Relaxed structures from a DFT study of a Si dangling bond (backed by three N) near the interface of SiO2 on Si3N4 (model 2)

They can include metastable forms and reference structures, such as a clean host or a free molecule. Learned potentials proposed many of the starting structures, and made any amorphous part.

A periodic cell (H16N81O72Si94, net moment 1 μB), relaxed in r2SCAN:
263
Lattice="11.3 0 0 0 11.3 0 -0.2279 0.9257 25.4412" pbc="T T T"
Si 10.104 3.689 0.021
O 3.12 3.349 0.13
O 10.491 9.225 0.119
Si 1.506 0.63 0.153
O 9.86 2.085 0.176
H 6.324 4.959 0.374
H 2.421 9.127 0.646
N 7.253 5.115 0.752
N 2.105 5.788 0.848
O 10.673 6.513 0.807
H 7.656 8.946 0.883
O 2.911 0.898 0.968
Si 8.704 1.225 0.96
H 2.618 6.612 1.149
N 6.996 8.24 1.167
N 0.309 0.127 1.255
Si 0.233 9.669 1.295
N 7.35 2.297 1.404
Si 3.096 2.438 1.482
N 1.842 9.08 1.476
N 9.602 4.195 1.589
Si 7.328 6.582 1.629
Si 7.898 3.912 1.813
H 5.693 0.38 1.988
N 1.574 2.964 2.216
Si 1.744 4.784 2.202
Si 10.206 5.725 2.171
Si 6.005 1.75 2.443
N 4.488 2.68 2.508
N 5.87 6.63 2.488
Si 5.893 8.317 2.488
N 9.181 0.748 2.599
N 8.742 6.493 2.733
Si 10.811 0.145 2.796
N 10.817 9.721 2.84
N 4.341 8.888 2.867
N 0.396 5.563 3.026
Si 2.713 9.347 2.967
H 3.1 0.358 3.09
H 5.352 5.992 3.061
H 10.163 9.071 3.248
N 7.501 4.239 3.502
N 2.778 4.845 3.572
N 2.899 10.907 3.731
Si 1.121 2.41 3.901
N 6.771 1.74 4.038
Si 3.781 3.462 3.98
N 0.25 0.908 4.141
Si 8.416 1.233 4.077
N 6.504 8.914 4.05
Si 8.175 5.669 4.157
N 1.991 8.351 4.177
H 1.017 8.624 4.293
Si 1.247 5.077 4.472
Si 4.836 8.809 4.545
N 2.658 2.346 4.626
Si 6.692 3.365 4.751
N 0.353 3.646 4.854
N 9.24 2.438 5.035
N 5.051 3.781 5.084
N 9.584 5.472 5.186
N 7.022 6.417 5.202
N 4.269 7.234 5.173
Si 7.314 8.113 5.304
Si 3.362 11.171 5.412
Si 2.606 7.45 5.478
N 8.991 8.221 5.527
N 8.64 11.277 5.491
Si 10.121 3.869 5.585
N 1.766 5.947 5.782
N 4.336 9.834 5.775
Si 0.462 11.502 5.78
N 11.141 9.877 5.907
Si 5.546 6.715 6.141
Si 9.458 9.769 6.057
N 4.165 1.163 6.28
Si 9.341 1.403 6.349
N 7.39 3.81 6.278
N 1.989 11.489 6.336
Si 2.623 2.03 6.364
Si 9.598 6.78 6.377
N 6.265 8.248 6.698
Si 4.847 3.894 6.844
N 10.86 1.146 6.96
N 2.095 8.057 7.044
N 11.04 7.229 7.15
Si 0.552 8.828 7.125
N 3.221 3.598 7.186
Si 5.283 9.575 7.196
N 5.506 5.489 7.313
Si 1.297 6.482 7.317
Si 7.68 11.221 7.302
N 10.205 3.798 7.396
Si 7.238 5.193 7.365
N 6.078 11.083 7.521
N 8.227 1.476 7.638
N 8.727 9.969 7.602
Si 4.962 1.128 7.746
N 8.62 6.18 7.652
N 5.642 2.674 7.842
Si 7.301 2.874 7.763
Si 10.953 2.409 8.139
H 8.715 9.284 8.341
H 11.192 10.528 8.55
Si 2.429 3.872 8.636
Si 9.315 4.837 8.572
N 0.133 9.547 8.581
N 1.181 2.739 8.723
N 1.827 5.539 8.686
N 4.557 9.406 8.696
N 7.745 4.156 8.765
H 4.076 8.521 8.91
N 4.243 0.846 9.31
N 10.393 1.962 9.816
Si 4.463 10.555 9.938
N 10.135 5.263 10.01
Si 2.201 6.451 10.082
N 3.693 7.319 10.075
Si 0.025 8.863 10.13
N 3.251 3.489 10.19
Si 0.736 2.221 10.298
H 4.576 6.881 10.302
N 1.355 7.879 10.438
H 7.064 8.409 10.521
Si 3.579 1.825 10.552
N 9.758 8.135 10.556
N 1.959 1.197 10.837
N 3.065 10.106 10.927
Si 9.651 6.532 11.043
N 7.827 1.595 11.128
Si 2.893 8.441 11.13
N 0.211 10.234 11.107
N 5.741 10.736 11.114
Si 9.482 2.031 11.324
H 7.212 2.39 11.263
N 0.724 3.548 11.344
Si 8.261 8.69 11.312
N 8.583 10.373 11.278
Si 10.709 4.535 11.529
Si 1.7 10.993 11.538
Si 2.309 4.027 11.56
N 2.243 5.674 11.615
O 8.067 6.321 11.574
Si 7.276 11.379 11.659
Si 10.108 10.679 11.938
N 4.438 1.655 12.126
N 9.49 3.537 12.157
N 10.719 6.075 12.344
N 10.401 1.018 12.383
O 4.627 5.395 12.438
Si 5.114 11.398 12.573
N 3.252 7.918 12.717
O 7.026 3.956 12.942
Si 3.261 6.236 12.862
O 2.7 3.436 13.003
N 8.151 8.29 13.038
Si 7.804 6.609 13.218
N 1.53 11.223 13.286
N 6.662 11.406 13.336
Si 5.731 4.788 13.446
H 3.602 8.563 13.407
Si 3.939 2.573 13.529
Si 8.565 3.922 13.526
O 4.065 10.56 13.456
N 10.249 10.169 13.576
Si -0.093 11.588 13.775
O 6.375 6.228 13.923
N 8.861 5.527 14.1
Si 10.396 6.311 14.057
Si 9.154 9.074 14.222
O 4.958 3.613 14.28
Si 2.882 11.303 14.297
O 2.883 5.814 14.382
O 3.437 1.503 14.625
O 8.766 2.83 14.719
O 10.063 7.789 14.705
O 0.306 5.731 14.959
Si 6.925 11.017 14.999
O 0.015 0.882 15.246
O 8.162 9.94 15.22
Si 1.804 5.58 15.562
O 5.601 10.334 15.669
O 2.873 10.542 15.717
O 7.134 1.111 15.842
Si 8.268 2.225 16.151
O 1.87 4.074 16.16
Si 4.248 10.15 16.526
O 2.166 6.66 16.715
Si 10.945 0.873 16.827
O 9.405 1.352 16.929
O 4.041 8.6 16.912
O 7.804 3.516 17.049
O 3.036 2.034 17.337
Si 1.781 3.037 17.397
O 9.008 5.955 17.408
O 0.469 2.102 17.45
O 10.672 8.079 17.531
O 0.035 10.713 17.466
Si 2.958 7.681 17.691
O 4.331 11.074 17.848
Si 7.887 4.877 17.948
O 6.399 5.557 18.07
Si 0.238 9.274 18.239
Si 10.099 6.765 18.309
O 1.796 8.7 18.32
Si 3.758 1.14 18.463
O 3.948 6.791 18.672
O 1.78 3.859 18.782
O 0.083 5.869 18.765
O 4.958 2.05 19.052
Si 5.254 5.939 19.186
O 8.466 4.542 19.42
O 2.718 0.801 19.68
Si 0.827 4.769 19.709
O 9.382 7.301 19.67
O 10.847 9.473 19.72
O 4.679 4.558 19.819
O 8.761 2.099 20.125
Si 4.942 3.057 20.321
O 10.913 3.854 20.328
Si 9.307 3.628 20.445
O 6.025 6.709 20.399
Si 9.865 8.515 20.626
O 1.88 5.417 20.76
O 6.425 11.749 20.804
Si 7.468 1.678 21.016
O 6.414 2.942 21.011
Si 2.932 1.135 21.258
O 3.723 2.579 21.314
O 8.525 9.18 21.261
O 10.779 7.943 21.836
O 3.966 11.336 21.881
O 1.513 1.091 22.049
O 8.882 3.994 21.955
Si 5.915 6.48 22.011
Si 2.659 6.015 22.073
Si 5.555 11.306 22.14
O 4.285 6.23 22.212
O 2.106 7.532 22.166
O 8.154 1.307 22.449
O 6.092 9.835 22.406
Si 7.517 9.092 22.549
O 6.627 5.179 22.629
O 1.106 9.907 22.561
O 6.886 7.6 22.728
Si 0.812 8.332 22.666
Si 0.782 11.381 23.117
Si 7.916 4.402 23.193
O 2.139 5.031 23.25
O 10.47 11.523 23.378
O 5.868 0.913 23.474
Si 7.331 1.548 23.83
O 8.379 9.796 23.76
O 7.239 3.144 23.977
O 8.906 5.129 24.243
O 0.579 7.952 24.204
Si 9.352 10.93 24.453
O 1.034 2.805 24.565
Si 1.569 4.349 24.593
O 1.491 11.593 24.57
N 0.156 5.224 25.088
N 8.241 12.166 25.149
Si 0.431 6.911 25.402

A periodic cell (H16N81O72Si94, charge -1), relaxed in r2SCAN:
263
Lattice="11.3 0 0 0 11.3 0 -0.2279 0.9257 25.4412" pbc="T T T"
Si 10.074 3.731 0
O 9.842 2.125 0.118
O 3.087 3.371 0.129
O 10.468 9.241 0.123
Si 1.489 0.645 0.153
H 6.297 5.007 0.383
H 2.395 9.155 0.678
N 7.225 5.16 0.761
O 10.654 6.537 0.82
Si 8.691 1.274 0.921
N 2.075 5.815 0.866
H 7.619 8.988 0.928
O 2.882 0.922 0.984
H 2.581 6.64 1.171
N 6.959 8.279 1.204
N 0.297 0.14 1.251
Si 0.201 9.687 1.308
N 7.322 2.336 1.365
Si 3.07 2.464 1.483
N 1.805 9.083 1.499
N 9.573 4.22 1.572
Si 7.293 6.617 1.656
Si 7.869 3.941 1.807
H 5.647 0.425 1.931
N 1.545 2.999 2.219
Si 1.709 4.815 2.218
Si 10.17 5.742 2.177
Si 5.989 1.775 2.419
N 9.186 0.825 2.531
N 4.468 2.725 2.49
N 5.824 6.658 2.499
Si 5.852 8.347 2.527
Si 10.778 0.181 2.788
N 8.714 6.512 2.75
N 10.779 9.757 2.845
N 4.294 8.907 2.915
N 0.349 5.56 3.046
Si 2.655 9.308 3.004
H 5.339 6.025 3.104
H 2.573 0.373 3.277
H 10.132 9.12 3.28
N 7.478 4.257 3.5
N 2.742 4.888 3.579
N 2.791 10.855 3.815
Si 1.075 2.45 3.897
Si 3.776 3.524 3.941
Si 8.433 1.221 4.043
N 6.77 1.742 3.991
N 0.249 0.939 4.122
N 6.457 8.934 4.083
Si 8.155 5.676 4.178
N 1.936 8.275 4.182
H 0.975 8.577 4.332
Si 1.195 5.081 4.497
N 2.636 2.414 4.596
Si 4.796 8.803 4.595
Si 6.699 3.343 4.744
N 0.319 3.64 4.906
N 9.159 2.442 5.078
N 5.037 3.776 5.068
N 9.551 5.471 5.214
N 7 6.438 5.205
N 4.236 7.216 5.182
N 8.803 11.264 5.238
Si 7.299 8.141 5.329
Si 3.322 11.151 5.447
Si 2.575 7.422 5.504
Si 10.052 3.843 5.638
N 8.972 8.263 5.576
Si 0.387 0.273 5.802
N 1.747 5.913 5.813
N 4.238 9.797 5.837
N 11.159 9.913 5.957
Si 5.523 6.718 6.145
Si 9.409 9.864 6.051
N 4.253 1.123 6.193
N 1.949 0.504 6.343
Si 9.173 1.273 6.337
Si 2.816 2.037 6.25
N 7.341 3.817 6.29
Si 9.546 6.793 6.405
N 6.229 8.243 6.695
Si 4.838 3.876 6.827
N 10.744 1.171 6.938
N 2.053 8.036 7.059
N 3.166 3.491 7.151
N 11.003 7.21 7.167
Si 0.505 8.807 7.152
Si 5.317 9.603 7.211
N 5.443 5.478 7.306
Si 1.254 6.458 7.338
N 10.158 3.819 7.44
Si 7.19 5.19 7.393
N 6.133 11.082 7.466
N 8.758 10.069 7.639
Si 5.012 1.075 7.709
N 8.179 1.462 7.687
N 8.565 6.187 7.674
N 5.604 2.664 7.824
Si 7.276 2.867 7.771
Si 10.835 2.38 8.161
H 9.136 9.425 8.325
Si 7.639 11.202 8.265
N 1.135 2.64 8.642
Si 2.362 3.796 8.622
Si 9.261 4.841 8.603
N 0.1 9.506 8.619
H 11.209 10.498 8.611
N 1.805 5.478 8.672
N 4.597 9.375 8.702
N 7.681 4.166 8.775
H 4.126 8.481 8.898
N 4.242 0.811 9.258
N 10.38 1.907 9.838
Si 4.467 10.529 9.937
N 10.09 5.222 10.042
N 3.694 7.261 10.027
N 3.233 3.444 10.129
Si 2.203 6.395 10.071
Si 0.023 8.818 10.178
Si 0.742 2.152 10.268
H 4.575 6.823 10.265
N 1.36 7.824 10.422
Si 3.628 1.793 10.537
N 9.772 8.084 10.606
H 7.096 8.381 10.566
Si 7.391 11.328 10.572
N 1.993 1.164 10.822
N 3.067 10.056 10.877
N 7.852 1.617 11.037
N 5.818 10.748 11.028
Si 9.638 6.491 11.09
Si 2.906 8.397 11.087
N 0.233 10.2 11.129
N 8.635 10.35 11.233
N 0.732 3.522 11.27
Si 9.483 2.005 11.374
Si 8.284 8.692 11.362
H 7.173 2.239 11.462
Si 2.32 3.976 11.53
Si 10.712 4.492 11.548
Si 1.732 10.954 11.533
N 2.265 5.625 11.603
O 8.063 6.286 11.63
Si 10.113 10.679 11.949
N 4.566 1.666 12.053
N 9.521 3.496 12.23
N 10.471 1.005 12.384
O 4.662 5.385 12.419
N 10.733 6.028 12.367
Si 5.425 11.441 12.581
N 3.275 7.89 12.676
Si 3.288 6.208 12.838
O 2.747 3.368 12.947
O 7.052 3.946 12.956
N 8.166 8.284 13.079
Si 7.811 6.605 13.266
H 3.699 8.55 13.313
O 4.196 10.576 13.296
N 1.599 11.17 13.275
Si 5.75 4.772 13.445
Si 4.02 2.525 13.469
Si 8.571 3.9 13.582
N 10.272 10.153 13.577
N 6.706 11.552 13.578
Si -0.026 11.543 13.771
O 6.378 6.208 13.956
N 8.872 5.516 14.143
Si 10.405 6.299 14.075
Si 3.028 11.245 14.196
O 4.964 3.608 14.268
Si 9.165 9.088 14.263
O 2.896 5.798 14.359
O 3.501 1.464 14.565
O 10.092 7.783 14.713
O 8.729 2.818 14.79
O 0.317 5.712 14.971
Si 6.953 11.023 15.108
O 0.058 0.852 15.242
O 8.226 9.923 15.312
Si 1.823 5.572 15.544
O 2.986 10.476 15.62
O 5.696 10.228 15.825
O 7.182 1.044 16.1
O 1.905 4.069 16.142
Si 8.286 2.2 16.235
Si 4.284 10.108 16.543
O 2.168 6.648 16.707
Si 11.009 0.866 16.82
O 9.504 1.409 16.982
O 4.035 8.572 16.971
O 7.823 3.506 17.125
O 3.139 2.095 17.334
Si 1.845 3.044 17.382
O 9.005 5.958 17.429
O 0.584 2.055 17.45
O 10.661 8.086 17.543
O 0.076 10.703 17.475
Si 2.943 7.654 17.708
O 4.264 11.047 17.868
Si 7.89 4.882 17.978
O 6.4 5.564 18.087
Si 0.24 9.27 18.248
Si 10.097 6.772 18.317
O 1.781 8.661 18.355
Si 3.775 1.143 18.461
O 3.914 6.744 18.694
O 1.8 3.881 18.764
O 0.086 5.879 18.77
O 4.988 2.01 19.095
Si 5.246 5.934 19.191
O 8.464 4.576 19.464
O 2.699 0.854 19.67
Si 0.84 4.773 19.693
O 9.387 7.301 19.688
O 10.842 9.48 19.73
O 4.706 4.545 19.84
O 8.781 2.11 20.121
Si 4.962 3.044 20.338
O 10.93 3.855 20.319
Si 9.323 3.64 20.45
O 6 6.735 20.399
Si 9.861 8.524 20.631
O 1.884 5.422 20.757
O 6.463 11.728 20.792
Si 7.492 1.669 21.004
O 6.432 2.925 21.031
Si 2.933 1.152 21.247
O 3.735 2.588 21.335
O 8.516 9.182 21.266
O 3.975 11.34 21.84
O 10.77 7.963 21.855
O 8.915 3.992 21.97
Si 5.905 6.491 22.005
O 1.522 1.1 22.055
Si 2.652 6.02 22.072
Si 5.562 11.307 22.113
O 4.277 6.236 22.225
O 2.095 7.535 22.177
O 8.172 1.306 22.442
O 6.079 9.833 22.404
O 6.63 5.182 22.586
Si 7.507 9.096 22.552
O 1.119 9.918 22.565
O 6.875 7.604 22.737
Si 0.807 8.347 22.675
Si 0.787 11.392 23.119
Si 7.913 4.415 23.173
O 2.123 5.036 23.246
O 5.869 0.924 23.443
O 10.474 11.525 23.379
Si 7.329 1.56 23.806
O 8.366 9.81 23.76
O 7.233 3.157 23.951
O 8.869 5.179 24.231
O 0.571 7.985 24.218
Si 9.34 10.948 24.449
O 1.012 2.821 24.566
Si 1.541 4.367 24.589
O 1.494 11.609 24.574
N 0.132 5.256 25.073
N 8.233 12.19 25.131
Si 0.409 6.938 25.409

A periodic cell (H16N81O72Si94, net moment 1 μB), relaxed in r2SCAN:
263
Lattice="11.3 0 0 0 11.3 0 -0.2279 0.9257 25.4412" pbc="T T T"
O 9.845 2.122 0.119
O 3.092 3.37 0.125
O 10.465 9.239 0.13
Si 1.493 0.642 0.154
H 6.302 5.011 0.38
H 2.397 9.149 0.678
N 7.23 5.163 0.761
O 10.66 6.537 0.82
Si 8.694 1.271 0.919
N 2.08 5.813 0.862
H 7.624 8.993 0.929
O 2.886 0.919 0.986
H 2.591 6.638 1.162
N 6.967 8.283 1.21
N 0.303 0.138 1.254
Si 0.203 9.684 1.309
N 7.327 2.335 1.366
Si 3.076 2.463 1.477
N 1.808 9.08 1.5
N 9.578 4.22 1.57
Si 7.301 6.619 1.656
Si 7.874 3.941 1.804
H 5.652 0.423 1.935
N 1.554 2.999 2.219
Si 1.716 4.816 2.215
Si 10.176 5.741 2.174
Si 5.995 1.775 2.416
N 9.191 0.822 2.533
N 4.474 2.725 2.489
N 5.838 6.661 2.51
Si 5.86 8.349 2.529
Si 10.784 0.178 2.788
N 8.722 6.514 2.752
N 4.3 8.908 2.916
N 10.786 9.754 2.851
N 0.355 5.558 3.046
Si 2.66 9.307 3.002
H 5.338 6.021 3.095
H 2.636 0.373 3.256
H 10.12 9.122 3.265
N 7.485 4.259 3.5
N 2.75 4.89 3.58
N 2.794 10.855 3.816
Si 1.084 2.448 3.892
Si 3.783 3.525 3.936
Si 8.438 1.222 4.039
N 6.775 1.742 3.993
N 0.254 0.94 4.124
N 6.46 8.935 4.093
Si 8.161 5.678 4.175
N 1.942 8.279 4.186
H 0.975 8.569 4.321
Si 1.204 5.082 4.494
N 2.646 2.413 4.595
Si 4.797 8.805 4.592
Si 6.705 3.344 4.737
N 0.332 3.639 4.908
N 9.167 2.445 5.079
N 5.043 3.775 5.068
N 9.558 5.473 5.216
N 7.01 6.435 5.22
N 4.241 7.219 5.187
N 8.81 11.267 5.244
Si 7.303 8.141 5.335
Si 3.326 11.151 5.446
Si 2.58 7.423 5.504
Si 10.065 3.846 5.629
N 8.976 8.265 5.581
Si 0.397 0.275 5.796
N 1.749 5.916 5.815
N 4.242 9.797 5.842
Si 9.418 9.865 6.045
N 11.166 9.917 5.961
Si 5.526 6.718 6.148
N 4.26 1.122 6.196
Si 2.823 2.04 6.245
N 1.957 0.507 6.348
Si 9.186 1.278 6.333
N 7.345 3.817 6.288
Si 9.555 6.795 6.403
N 6.236 8.241 6.708
Si 4.85 3.879 6.823
N 10.754 1.171 6.942
N 2.061 8.038 7.065
N 3.178 3.492 7.153
N 11.007 7.219 7.175
Si 0.516 8.815 7.152
Si 5.318 9.598 7.209
N 5.449 5.479 7.311
Si 1.258 6.465 7.335
N 10.17 3.82 7.439
Si 7.197 5.195 7.384
N 6.134 11.077 7.478
N 8.768 10.063 7.642
Si 5.024 1.079 7.703
N 8.188 1.459 7.687
N 8.573 6.188 7.676
N 5.613 2.665 7.831
Si 7.286 2.87 7.758
Si 10.849 2.384 8.153
Si 7.649 11.2 8.247
H 9.082 9.367 8.309
N 1.147 2.651 8.645
Si 2.372 3.811 8.615
Si 9.27 4.843 8.592
N 0.133 9.529 8.623
H 11.167 10.503 8.587
N 1.818 5.49 8.678
N 4.599 9.374 8.708
N 7.694 4.161 8.775
H 4.132 8.479 8.909
N 4.269 0.816 9.277
N 10.395 1.908 9.841
Si 4.463 10.525 9.932
N 10.101 5.241 10.032
N 3.244 3.456 10.135
Si 2.211 6.41 10.073
N 3.705 7.273 10.057
Si 0.039 8.841 10.173
Si 0.755 2.164 10.261
H 4.585 6.831 10.289
N 1.37 7.841 10.431
Si 3.631 1.809 10.526
N 9.783 8.111 10.609
H 7.1 8.415 10.571
Si 7.411 11.338 10.553
N 2.009 1.178 10.83
N 3.086 10.068 10.909
N 5.833 10.752 11.046
N 7.863 1.603 11.087
Si 9.653 6.511 11.076
Si 2.908 8.404 11.111
N 0.241 10.214 11.144
H 7.215 2.377 11.153
N 0.736 3.526 11.273
N 8.632 10.373 11.272
Si 9.504 2.013 11.374
Si 8.297 8.703 11.363
Si 2.319 3.988 11.528
Si 10.719 4.507 11.528
Si 1.739 10.969 11.539
N 2.259 5.635 11.607
O 8.074 6.326 11.621
Si 10.125 10.693 11.965
N 4.576 1.692 12.08
N 9.521 3.515 12.205
N 10.474 1.02 12.403
O 4.648 5.394 12.43
N 10.739 6.038 12.357
Si 5.358 11.471 12.527
N 3.256 7.894 12.705
O 7.043 3.968 12.939
Si 3.269 6.211 12.855
O 2.735 3.374 12.953
N 8.168 8.308 13.088
Si 7.818 6.622 13.259
O 4.221 10.6 13.331
N 1.613 11.195 13.283
Si 5.751 4.798 13.444
H 3.655 8.539 13.37
Si 4.005 2.562 13.494
Si 8.569 3.919 13.55
N 10.28 10.175 13.601
N 6.736 11.48 13.571
Si -0.013 11.568 13.785
O 6.382 6.234 13.945
N 8.872 5.525 14.128
Si 10.417 6.287 14.065
Si 3.026 11.265 14.217
O 4.976 3.625 14.276
Si 9.202 9.073 14.26
O 2.885 5.782 14.371
O 3.538 1.473 14.583
O 8.72 2.817 14.745
O 10.117 7.776 14.704
O 0.312 5.684 14.966
Si 6.968 10.954 15.196
O 0.086 0.872 15.255
O 8.229 9.897 15.319
Si 1.813 5.547 15.558
O 2.988 10.48 15.625
O 5.685 10.2 15.838
O 7.13 1.085 15.978
O 1.89 4.04 16.148
Si 8.28 2.219 16.194
Si 4.258 10.087 16.57
O 2.151 6.625 16.716
Si 10.982 0.86 16.826
O 9.44 1.336 16.917
O 4.013 8.549 16.956
O 7.82 3.503 17.094
O 3.041 2.014 17.331
Si 1.792 3.024 17.399
O 8.993 5.954 17.421
O 0.48 2.092 17.474
O 10.649 8.078 17.538
O 0.059 10.698 17.469
Si 2.925 7.634 17.717
O 4.27 11.034 17.876
Si 7.882 4.877 17.973
O 6.387 5.544 18.08
Si 10.088 6.761 18.32
O 1.77 8.658 18.344
Si 0.225 9.261 18.251
Si 3.736 1.12 18.474
O 3.91 6.741 18.695
O 1.791 3.866 18.772
O 0.076 5.864 18.762
O 4.944 2.021 19.062
Si 5.239 5.922 19.195
O 8.462 4.553 19.447
O 2.683 0.814 19.688
Si 0.828 4.765 19.702
O 9.38 7.293 19.686
O 10.828 9.475 19.726
O 4.683 4.537 19.832
O 8.765 2.096 20.115
Si 4.94 3.036 20.326
O 10.918 3.844 20.319
Si 9.313 3.623 20.45
O 6.003 6.719 20.394
Si 9.853 8.515 20.637
O 1.874 5.422 20.754
O 6.432 11.729 20.791
Si 7.473 1.662 21.003
O 6.417 2.922 21.003
Si 2.92 1.135 21.264
O 3.721 2.572 21.325
O 8.509 9.176 21.267
O 10.77 7.954 21.849
O 3.96 11.328 21.862
O 8.898 3.982 21.963
Si 5.902 6.484 22.004
O 1.507 1.1 22.063
Si 2.647 6.019 22.071
Si 5.549 11.302 22.125
O 4.273 6.232 22.214
O 2.093 7.534 22.171
O 8.154 1.3 22.437
O 6.077 9.831 22.408
O 6.623 5.174 22.587
Si 7.503 9.09 22.557
O 1.107 9.916 22.56
O 6.87 7.598 22.734
Si 0.805 8.344 22.672
Si 0.776 11.386 23.125
Si 7.908 4.41 23.175
O 2.121 5.032 23.241
O 10.464 11.521 23.384
O 5.859 0.921 23.45
Si 7.322 1.555 23.81
O 8.363 9.802 23.765
O 7.229 3.151 23.953
O 8.871 5.171 24.227
O 0.572 7.982 24.215
Si 9.334 10.941 24.455
O 1.016 2.817 24.566
Si 1.543 4.363 24.586
O 1.488 11.601 24.578
N 0.135 5.253 25.072
N 8.229 12.186 25.133
Si 9.85 4.653 25.439
Si 0.413 6.935 25.406
